Relaxed structures from a DFT study of the reaction SiMe3(NMe2) → SiMe3* + NMe2* (dissociative adsorption) on bare β-Ga2O3(010)

They can include metastable forms and reference structures, such as a clean host or a free molecule. Learned potentials proposed many of the starting structures, and made any amorphous part.

A slab (C5Ga48H15NO72Si), relaxed in r2SCAN+rVV10 with the first 40 atoms held:
142
Lattice="11.595 0 0 -2.9132 11.8541 0 0 0 25" pbc="T T F"
O 1.456 0.069 6.014
O 7.253 0.069 6.014
O 1.499 3.641 6.036
O 7.296 3.641 6.036
O 4.134 3.983 6
O 9.931 3.983 6
O -1.263 7.878 6.001
O 4.535 7.878 6.001
O 1.372 8.219 6.035
O 7.17 8.219 6.035
O 1.416 11.791 6.014
O 7.213 11.791 6.014
Ga 1.415 1.8 6.404
Ga 7.212 1.8 6.404
Ga -0.049 4.481 6.366
Ga 5.748 4.481 6.366
Ga 2.92 7.38 6.366
Ga 8.718 7.38 6.366
Ga 1.456 10.06 6.404
Ga 7.253 10.06 6.404
Ga 4.34 0.983 7.488
Ga 10.137 0.983 7.488
Ga 3.006 4.064 7.47
Ga 8.803 4.064 7.47
Ga -0.135 7.796 7.471
Ga 5.663 7.796 7.471
Ga -1.469 10.877 7.488
Ga 4.329 10.877 7.488
O 0.099 5.854 7.574
O 5.896 5.854 7.574
O 2.772 6.006 7.574
O 8.57 6.006 7.574
O 0.068 2.008 7.723
O 5.866 2.008 7.723
O 2.818 2.07 7.684
O 8.616 2.07 7.684
O 0.053 9.79 7.684
O 5.85 9.79 7.684
O 2.803 9.852 7.722
O 8.6 9.852 7.722
O 4.189 4.077 9.043
O 9.989 4.084 9.046
O -1.329 7.804 9.035
O 4.463 7.781 9.048
O 1.495 0.009 9.082
O 10.091 0.024 9.114
O 1.544 3.876 9.146
O 7.364 3.876 9.103
O 7.089 7.985 9.103
O 1.386 11.846 9.088
O 4.369 11.821 9.134
Ga 7.135 1.88 9.245
Ga 0.005 4.935 9.202
Ga 5.815 4.909 9.183
Ga 2.861 6.911 9.205
Ga 8.643 6.956 9.177
O 1.325 7.992 9.159
Ga 7.33 9.973 9.236
Ga 1.31 1.908 9.275
Ga 1.574 9.955 9.256
Ga 3.022 3.975 10.528
Ga 8.786 4.038 10.516
Ga 5.659 7.822 10.523
Ga -0.168 7.873 10.511
Ga 4.32 1.011 10.591
O 2.795 2.062 10.612
Ga -1.45 10.865 10.587
Ga 10.084 1.002 10.673
O 5.929 1.875 10.731
O 8.551 2.064 10.651
O 2.802 5.877 10.712
O 5.8 5.911 10.694
O 0.069 5.983 10.699
O 8.639 5.958 10.684
O 0.109 9.812 10.671
O 5.905 9.788 10.661
O 8.55 9.967 10.711
Ga 4.38 10.86 10.709
O 0.118 1.837 10.774
O 2.743 10.027 10.788
O 10.041 4.007 11.998
O 4.404 7.874 12.021
O 4.208 3.892 12.109
O 7.266 3.913 12.057
O -1.348 7.955 12.074
O 7.166 7.955 12.064
O 4.242 0.083 12.243
O 1.391 3.797 12.194
O 1.489 8.073 12.237
O -1.364 11.822 12.208
O 7.071 11.837 12.232
Ga 7.089 1.932 12.319
Ga 5.74 4.949 12.304
Ga -0.044 4.996 12.291
Ga 2.909 6.855 12.299
Ga 8.705 6.918 12.294
Ga 7.354 9.926 12.283
Ga 1.629 10.037 12.337
O 4.392 11.829 12.307
Ga 1.045 1.852 12.479
Ga 8.715 4.156 13.315
Ga 5.736 7.713 13.332
Ga 4.288 1.518 13.397
Ga 2.823 4.099 13.394
Ga 0.009 7.76 13.372
Ga -1.472 10.428 13.366
O 8.569 2.356 13.599
O 5.869 9.507 13.675
O 0.127 9.653 13.703
O 8.557 9.791 13.729
Ga 9.89 1.082 13.755
O 5.912 1.987 13.791
O 2.716 2.271 13.819
O 2.841 5.832 13.793
O 8.669 5.875 13.768
O -0.005 6.031 13.771
O 5.754 5.995 13.781
O -0.058 1.729 13.929
Ga 4.673 10.87 13.862
O 2.901 10.118 14.014
N 8.763 0.074 15.106
H 1.756 7.361 15.133
H 7.345 10.428 15.321
H 7.288 1.571 15.456
Si 2.336 9.78 15.575
H 0.505 11.476 15.569
C 1.424 8.164 15.806
H 0.335 8.26 15.785
C 6.813 11.15 15.933
C 8.079 1.054 15.993
H 4.958 0.314 16.118
C 1.4 11.284 16.166
H 4.522 8.788 16.276
H 10.446 0 16.366
H 8.798 1.789 16.365
C 3.848 9.565 16.647
H 1.665 7.786 16.804
H 4.421 10.479 16.781
H 6.313 10.638 16.757
H 7.666 0.534 16.862
H 1.075 11.179 17.204
H 3.52 9.254 17.643
